Relaxed structures: P-6m2 WC(11-20) on I-42m Zr3GeO8(101)

4 cells of WC(11-20) on 2 of Zr3GeO8(101), with [1-100] along [010]; the film is strained by +2.3% and −0.4% in the plane and −0.5% along its normal. The learned potential PET-MAD placed the film on the substrate, for up to three pairs of terminations. DFT then relaxed up to 6 Å on each side of the interface, with the rest of the substrate held and the rest of the film rigid, and the same atoms of each slab alone.

The interface (32 C, 8 Ge, 64 O, 32 W and 24 Zr atoms), relaxed in r2SCAN+rVV10:
160
Lattice="5.0088 0 0 0 11.5923 0 0 0 43.2" pbc="T T F"
O 1.061 2.664 6.897
O 3.565 8.46 6.897
Ge 2.06 3.693 7.834
Ge 4.564 9.489 7.834
O 1.581 5.371 8.019
O 4.086 11.168 8.019
O 1.59 0.328 8.102
O 4.095 6.124 8.102
Zr 0.092 1.469 8.437
Zr 2.596 7.265 8.437
O 3.669 3.428 8.457
O 1.165 9.224 8.457
O 1.115 3.191 9.406
O 3.619 8.987 9.406
Zr 4.99 5.171 9.566
Zr 2.485 10.967 9.566
O 3.522 1.213 9.863
O 1.017 7.009 9.863
O 1.047 0.801 10.539
O 3.552 6.597 10.539
Zr 2.562 2.693 10.836
Zr 0.058 8.489 10.836
O 4.063 4.005 11.181
O 1.558 9.801 11.181
O 1.45 4.852 11.38
O 3.954 10.649 11.38
Ge 4.995 0.372 11.899
Ge 2.491 6.168 11.899
O 3.94 1.693 12.464
O 1.435 7.489 12.464
O 1.519 2.541 12.556
O 4.023 8.337 12.556
Zr 0 3.825 13.034
Zr 2.504 9.621 13.034
O 1.069 0.003 13.273
O 3.573 5.799 13.273
O 0.986 5.339 13.992
O 3.49 11.135 13.992
Zr 2.504 1.468 14.163
Zr 0 7.264 14.163
O 3.49 3.392 14.334
O 0.986 9.188 14.334
O 1.069 2.933 15.053
O 3.573 8.729 15.053
Zr 2.504 4.907 15.292
Zr 0 10.703 15.292
O 1.519 0.395 15.77
O 4.023 6.191 15.77
O 3.94 1.243 15.863
O 1.435 7.039 15.863
Ge 0 2.55 16.422
Ge 2.504 8.346 16.422
O 3.94 3.857 16.981
O 1.435 9.653 16.981
O 1.519 4.705 17.073
O 4.023 10.501 17.073
Zr 2.504 0.193 17.551
Zr 0 5.989 17.551
O 1.069 2.167 17.791
O 3.573 7.963 17.791
O 3.49 1.707 18.51
O 0.986 7.503 18.51
Zr 2.504 3.632 18.68
Zr 0 9.428 18.68
O 3.49 5.556 18.851
O 0.986 11.353 18.851
O 3.535 10.894 19.527
O 1.044 5.085 19.593
Zr 2.537 7.085 19.749
Zr 0.027 1.263 19.846
O 4.049 8.321 20.22
O 1.541 2.548 20.313
O 3.941 3.438 20.402
O 1.385 9.223 20.454
Ge 2.469 10.566 20.913
Ge 4.98 4.759 20.986
O 1.354 0.214 21.457
O 1.601 6.902 21.499
O 3.961 1.066 21.647
O 4 6.137 21.588
Zr 0.093 8.255 22.011
Zr 2.538 2.421 22.112
O 3.631 10.028 22.12
O 1.137 4.317 22.296
O 3.664 3.966 22.985
Zr 2.42 5.873 23.183
O 0.775 9.817 23.228
Zr 4.641 11.55 23.308
O 1.111 1.788 23.436
O 0.754 7.214 23.702
Zr 0.25 3.41 24.182
O 3.684 1.662 24.252
O 3.186 7.369 24.352
O 3.094 10.548 24.523
O 1.978 4.588 24.817
Zr 1.645 8.811 24.76
C 0.103 0.123 26.336
W 3.572 1.542 26.252
W 3.593 7.39 26.345
C 4.987 3.028 26.42
W 3.466 4.465 26.368
C 4.97 5.808 26.444
C 0.116 8.789 26.402
W 3.603 10.215 26.359
C 2.703 0.105 27.684
W 0.988 1.536 27.683
C 2.644 2.957 27.71
W 0.961 4.43 27.733
C 2.653 5.91 27.716
W 1.011 7.323 27.707
W 1.037 10.239 27.709
C 2.714 8.777 27.769
C 0.182 0.094 29.166
W 3.508 1.536 29.177
C 0.156 2.976 29.17
W 3.497 4.428 29.177
C 0.166 5.88 29.174
W 3.515 7.338 29.2
C 0.186 8.781 29.181
W 3.528 10.232 29.205
C 2.675 0.093 30.628
W 1.009 1.534 30.614
C 2.668 2.986 30.628
W 1.003 4.432 30.617
C 2.671 5.875 30.629
W 1.011 7.332 30.618
C 2.677 8.78 30.639
W 1.014 10.232 30.616
C 0.177 0.085 32.068
W 3.513 1.535 32.074
C 0.177 2.983 32.068
W 3.513 4.433 32.074
C 0.177 5.881 32.068
W 3.513 7.331 32.074
C 0.177 8.78 32.068
W 3.513 10.229 32.074
C 2.679 0.084 33.508
W 0.998 1.534 33.507
C 2.679 2.982 33.508
W 0.998 4.432 33.507
C 2.679 5.88 33.508
W 0.998 7.33 33.507
C 2.679 8.778 33.508
W 0.998 10.228 33.507
C 0.156 0.083 34.972
W 3.507 1.535 35.005
C 0.156 2.981 34.972
W 3.507 4.433 35.005
C 0.156 5.879 34.972
W 3.507 7.331 35.005
C 0.156 8.777 34.972
W 3.507 10.229 35.005
C 2.548 0.082 36.263
W 1.107 1.532 36.282
C 2.548 2.98 36.263
W 1.107 4.43 36.282
C 2.548 5.878 36.263
W 1.107 7.328 36.282
C 2.548 8.776 36.263
W 1.107 10.226 36.282

The strained slab of P-6m2 WC(11-20) alone (32 C and 32 W atoms), relaxed in r2SCAN+rVV10:
64
Lattice="5.0088 0 0 0 11.5923 0 0 0 23.04" pbc="T T F"
C 0.023 0.054 6.618
W 3.597 1.503 6.564
C 0.023 2.952 6.618
W 3.597 4.401 6.564
C 0.023 5.85 6.618
W 3.597 7.299 6.564
C 0.023 8.748 6.619
W 3.597 10.197 6.564
C 2.65 0.054 7.899
W 1 1.503 7.899
C 2.65 2.952 7.899
W 1 4.401 7.899
C 2.65 5.85 7.899
W 1 7.299 7.899
C 2.65 8.748 7.899
W 1 10.197 7.899
C 0.163 0.054 9.359
W 3.502 1.503 9.361
C 0.163 2.952 9.359
W 3.502 4.401 9.361
C 0.163 5.85 9.358
W 3.502 7.299 9.361
C 0.163 8.748 9.359
W 3.502 10.197 9.361
C 2.667 0.054 10.806
W 1.002 1.503 10.795
C 2.667 2.952 10.806
W 1.002 4.401 10.795
C 2.667 5.85 10.806
W 1.002 7.299 10.795
C 2.667 8.748 10.806
W 1.002 10.197 10.795
C 0.17 0.053 12.245
C 0.17 2.951 12.245
C 0.17 5.849 12.245
C 0.17 8.748 12.245
W 3.505 1.503 12.25
W 3.505 4.401 12.25
W 3.505 7.299 12.25
W 3.505 10.197 12.25
C 2.671 0.052 13.685
W 0.99 1.502 13.683
C 2.671 2.95 13.685
W 0.99 4.4 13.683
C 2.671 5.848 13.685
W 0.99 7.298 13.683
C 2.671 8.746 13.685
W 0.99 10.196 13.683
C 0.148 0.051 15.148
C 0.148 2.949 15.148
C 0.148 5.847 15.148
C 0.148 8.745 15.148
W 3.499 1.503 15.182
W 3.499 4.401 15.182
W 3.499 7.299 15.182
W 3.499 10.197 15.182
C 2.54 0.05 16.439
C 2.54 2.948 16.439
C 2.54 5.846 16.439
C 2.54 8.744 16.439
W 1.099 1.5 16.458
W 1.099 4.398 16.458
W 1.099 7.296 16.458
W 1.099 10.194 16.458

The interface (32 C, 8 Ge, 64 O, 32 W and 24 Zr atoms), relaxed in r2SCAN+rVV10:
160
Lattice="5.0088 0 0 0 11.5923 0 0 0 43.2" pbc="T T F"
O 1.464 1.524 6.949
O 3.969 7.32 6.949
O 0.948 4.842 7.282
O 3.452 10.638 7.282
Zr 0.29 3.009 7.612
Zr 2.795 8.805 7.612
Zr 2.461 0.457 8.315
O 3.689 4.409 8.285
Zr 4.965 6.253 8.315
O 1.185 10.205 8.285
O 4.074 1.756 8.779
O 1.57 7.552 8.779
O 1.435 2.845 9.24
O 3.939 8.641 9.24
Ge 2.606 4.138 9.639
Ge 0.102 9.935 9.639
O 1.526 0.383 10.206
O 1.478 5.363 10.196
O 4.031 6.179 10.206
O 3.982 11.159 10.196
Zr 4.998 1.646 10.718
Zr 2.494 7.442 10.718
O 3.621 3.606 10.97
O 1.116 9.402 10.97
O 0.963 3.163 11.746
O 3.467 8.959 11.746
Zr 0.015 5.104 11.873
Zr 2.519 10.9 11.873
O 3.488 1.228 12.025
O 0.983 7.024 12.025
O 1.069 0.769 12.75
O 3.573 6.565 12.75
Zr 2.504 2.743 12.99
Zr 0 8.539 12.99
O 4.023 4.027 13.467
O 1.519 9.823 13.467
O 1.435 4.875 13.56
O 3.94 10.671 13.56
Ge 0 0.386 14.119
Ge 2.504 6.182 14.119
O 3.94 1.693 14.678
O 1.435 7.489 14.678
O 1.519 2.541 14.771
O 4.023 8.337 14.771
Zr 0 3.825 15.248
Zr 2.504 9.621 15.248
O 1.069 0.003 15.488
O 3.573 5.799 15.488
O 0.986 5.339 16.207
O 3.49 11.135 16.207
Zr 2.504 1.468 16.378
Zr 0 7.264 16.378
O 3.49 3.392 16.548
O 0.986 9.188 16.548
O 1.069 2.933 17.267
O 3.573 8.729 17.267
Zr 2.504 4.907 17.507
Zr 0 10.703 17.507
O 1.519 0.395 17.984
O 4.023 6.191 17.984
O 3.94 1.243 18.077
O 1.435 7.039 18.077
Ge 0 2.55 18.636
Ge 2.504 8.346 18.636
O 3.927 3.826 19.219
O 1.456 9.667 19.175
O 1.513 4.735 19.324
O 4.031 10.535 19.308
Zr 2.511 0.265 19.769
Zr 4.987 5.991 19.78
O 1.171 2.146 19.899
O 3.63 7.968 19.944
O 1.061 7.522 20.643
Zr 0.052 9.42 20.845
O 3.488 1.727 20.939
Zr 2.41 3.635 20.951
O 3.482 5.511 21.091
O 1.03 11.333 21.055
O 3.678 10.846 21.848
O 0.953 5.076 21.89
Zr 2.563 7.093 21.945
Zr 4.979 1.039 22.205
O 1.165 2.631 22.42
O 4.223 8.175 22.359
O 1.554 9.26 22.682
O 3.492 3.65 22.92
Ge 4.971 4.614 23.313
Ge 2.686 10.496 23.279
O 1.666 0.321 23.589
O 1.907 6.866 23.723
O 4.134 1.164 24.145
Zr 0.349 8.026 24.059
Zr 2.31 2.284 24.15
O 4.47 6.113 24.206
O 3.999 9.836 24.299
O 0.562 3.676 24.71
W 4.094 0.697 26.234
C 2.646 2.218 26.349
W 4.164 3.684 26.335
W 4.069 6.55 26.282
W 4.03 9.395 26.299
C 2.636 4.998 26.404
C 2.566 7.951 26.392
C 2.549 10.966 26.367
C 4.996 2.168 27.647
W 1.645 6.532 27.649
W 1.615 9.433 27.632
W 1.655 0.742 27.657
W 1.678 3.638 27.687
C 4.999 5.098 27.672
C 4.95 7.981 27.684
C 4.957 10.893 27.651
W 4.145 0.736 29.13
C 2.491 2.18 29.131
W 4.154 3.63 29.132
C 2.482 5.091 29.127
W 4.143 6.538 29.14
C 2.46 7.99 29.125
W 4.131 9.431 29.146
C 2.459 10.883 29.119
W 1.638 0.736 30.568
C 4.989 2.187 30.581
W 1.644 3.635 30.57
C 4.984 5.084 30.578
W 1.636 6.536 30.568
C 4.977 7.984 30.582
W 1.633 9.434 30.565
C 4.979 10.885 30.577
W 4.143 0.739 32.024
C 2.47 2.187 32.019
W 4.143 3.637 32.024
C 2.47 5.085 32.019
W 4.143 6.535 32.024
C 2.47 7.983 32.019
W 4.143 9.433 32.024
C 2.47 10.881 32.019
W 1.649 0.738 33.457
C 4.977 2.186 33.459
W 1.649 3.636 33.457
C 4.977 5.084 33.459
W 1.649 6.534 33.457
C 4.977 7.982 33.459
W 1.649 9.432 33.457
C 4.977 10.88 33.459
C 2.491 2.185 34.922
C 2.491 5.083 34.922
C 2.491 7.981 34.922
C 2.491 10.879 34.922
W 4.149 0.739 34.956
W 4.149 3.637 34.956
W 4.149 6.535 34.956
W 4.149 9.433 34.956
W 1.54 0.736 36.232
C 0.1 2.184 36.213
W 1.54 3.634 36.232
C 0.1 5.082 36.213
W 1.54 6.532 36.232
C 0.1 7.98 36.213
W 1.54 9.43 36.232
C 0.1 10.878 36.213

The interface (32 C, 8 Ge, 64 O, 32 W and 24 Zr atoms), relaxed in r2SCAN+rVV10:
160
Lattice="5.0088 0 0 0 11.5923 0 0 0 43.2" pbc="T T F"
O 3.509 4.927 7.121
O 1.005 10.723 7.121
Zr 2.336 0.657 7.708
O 4.05 1.69 7.678
Zr 4.84 6.453 7.708
O 1.545 7.486 7.678
O 1.604 2.637 7.892
O 4.109 8.433 7.892
Ge 2.518 4.108 8.325
Ge 0.013 9.904 8.325
O 1.154 5.179 8.839
O 3.659 10.975 8.839
O 1.376 0.505 9.395
O 3.88 6.301 9.395
Zr 4.896 1.923 9.459
Zr 2.392 7.719 9.459
O 3.584 3.72 9.73
O 1.079 9.516 9.73
O 0.989 3.226 10.618
O 3.494 9.022 10.618
Zr 4.998 5.121 10.84
Zr 2.494 10.917 10.84
O 3.561 1.243 10.862
O 1.056 7.04 10.862
O 1.225 0.784 11.849
O 3.729 6.58 11.849
Zr 2.47 2.7 11.927
Zr 4.975 8.496 11.927
O 4.023 4.027 12.404
O 1.519 9.823 12.404
O 1.435 4.875 12.497
O 3.94 10.671 12.497
Ge 0 0.386 13.056
Ge 2.504 6.182 13.056
O 3.94 1.693 13.615
O 1.435 7.489 13.615
O 1.519 2.541 13.708
O 4.023 8.337 13.708
Zr 0 3.825 14.185
Zr 2.504 9.621 14.185
O 1.069 0.003 14.425
O 3.573 5.799 14.425
O 0.986 5.339 15.144
O 3.49 11.135 15.144
Zr 2.504 1.468 15.314
Zr 0 7.264 15.314
O 3.49 3.392 15.485
O 0.986 9.188 15.485
O 1.069 2.933 16.204
O 3.573 8.729 16.204
Zr 2.504 4.907 16.444
Zr 0 10.703 16.444
O 1.519 0.395 16.921
O 4.023 6.191 16.921
O 3.94 1.243 17.014
O 1.435 7.039 17.014
Ge 0 2.55 17.573
Ge 2.504 8.346 17.573
O 3.94 3.857 18.132
O 1.435 9.653 18.132
O 1.519 4.705 18.225
O 4.023 10.501 18.225
Zr 2.504 0.193 18.702
Zr 0 5.989 18.702
O 1.069 2.167 18.942
O 3.573 7.963 18.942
O 3.502 1.685 19.666
O 0.966 7.49 19.696
Zr 2.493 3.665 19.797
Zr 0.015 9.413 19.858
O 1.004 11.336 19.946
O 3.442 5.593 19.973
O 1.001 5.129 20.7
Zr 0.073 1.261 20.879
O 3.719 10.86 20.859
Zr 2.471 7.083 21.054
O 1.531 2.614 21.332
O 3.923 3.374 21.482
O 1.516 9.196 21.46
O 3.995 8.368 21.638
Ge 4.929 4.731 22.046
Ge 2.674 10.35 22.261
O 1.837 0.372 22.391
O 3.602 5.793 22.562
O 1.235 6.884 22.809
O 4.472 1.323 22.892
Zr 2.672 2.393 23.001
O 0.994 4.154 23.321
Zr 0.089 8.45 23.421
O 4.046 10.316 23.528
O 1.589 9.863 23.857
Zr 0.624 0.084 24.112
Zr 2.164 5.635 24.212
O 3.27 3.82 24.36
O 3.383 7.603 24.452
O 2.372 1.23 24.739
W 3.821 4.186 26.202
C 0.39 5.537 26.181
W 3.835 6.923 26.221
C 0.304 8.514 26.187
W 3.76 9.842 26.195
W 3.695 1.219 26.257
C 0.216 2.554 26.288
C 0.163 11.342 26.29
W 1.239 4.093 27.549
W 1.256 6.996 27.534
W 1.169 1.197 27.597
C 2.884 2.67 27.583
C 2.931 5.54 27.628
C 2.907 8.432 27.564
W 1.206 9.894 27.56
C 2.846 11.325 27.587
C 0.393 2.649 29.035
C 0.416 5.543 29.03
C 0.406 8.439 29.019
W 3.718 9.884 29.029
C 0.37 11.332 29.039
W 3.719 1.191 29.05
W 3.738 4.097 29.06
W 3.747 6.99 29.059
W 1.222 1.194 30.48
C 2.892 2.64 30.491
W 1.233 4.095 30.475
C 2.901 5.543 30.495
W 1.235 6.991 30.47
C 2.897 8.445 30.485
W 1.228 9.886 30.472
C 2.887 11.335 30.49
W 3.734 1.195 31.934
C 0.399 2.643 31.929
W 3.734 4.093 31.934
C 0.399 5.541 31.929
W 3.734 6.991 31.934
C 0.399 8.439 31.929
W 3.734 9.889 31.934
C 0.399 11.337 31.929
W 1.219 1.194 33.367
C 2.9 2.641 33.369
W 1.219 4.092 33.367
C 2.9 5.54 33.369
W 1.219 6.99 33.367
C 2.9 8.438 33.369
W 1.219 9.888 33.367
C 2.9 11.336 33.369
C 0.377 2.641 34.832
C 0.377 5.539 34.832
C 0.377 8.437 34.832
C 0.377 11.335 34.832
W 3.728 1.195 34.866
W 3.728 4.093 34.866
W 3.728 6.991 34.866
W 3.728 9.889 34.866
W 1.328 1.192 36.142
C 2.769 2.639 36.123
W 1.328 4.09 36.142
C 2.769 5.538 36.123
W 1.328 6.988 36.142
C 2.769 8.436 36.123
W 1.328 9.886 36.142
C 2.769 11.334 36.123
